Relaxed crystal structures

MgSc6S8 (Fm-3m), relaxed in r2SCAN:
{"group": "Fm-3m", "cell": {"a": 10.387}, "sites": [["Mg", "4a", 0, 0, 0], ["Sc", "24d", 0, 0.25, 0.25], ["S", "8c", 0.25, 0.25, 0.25], ["S", "24e", 0.2473, 0, 0]]}

MgSc6S8 (P-1), relaxed in r2SCAN:
{"group": "P-1", "cell": {"a": 6.375, "b": 6.357, "c": 7.347, "alpha": 90.11, "beta": 73.34, "gamma": 80.5}, "sites": [["Mg", "1b", 0, 0, 0.5], ["Sc", "2i", 0.4931, 0.7493, 0.6309], ["Sc", "2i", 0.0019, 0.4983, 0.2419], ["Sc", "2i", 0.4976, 0.2469, 0.8793], ["S", "2i", 0.2484, 0.1245, 0.1927], ["S", "2i", 0.2481, 0.6273, 0.4368], ["S", "2i", 0.2505, 0.1274, 0.6808], ["S", "2i", 0.2513, 0.6249, 0.9385]]}

Sc2Ni6Ge (C2/m), relaxed in r2SCAN:
{"group": "C2/m", "cell": {"a": 8.553, "b": 5.062, "c": 5.605, "beta": 102.73}, "sites": [["Sc", "4i", 0.353, 0, 0.1513], ["Ni", "4i", 0.1256, 0, 0.68], ["Ni", "8j", 0.131, 0.2631, 0.3326], ["Ge", "2a", 0, 0, 0]]}

Sc3S4 (C2/m), relaxed in r2SCAN:
{"group": "C2/m", "cell": {"a": 12.204, "b": 3.682, "c": 6.404, "beta": 101.39}, "sites": [["Sc", "2d", 0, 0.5, 0.5], ["Sc", "4i", 0.2552, 0, 0.758], ["S", "4i", 0.3697, 0, 0.1349], ["S", "4i", 0.1247, 0, 0.3788]]}
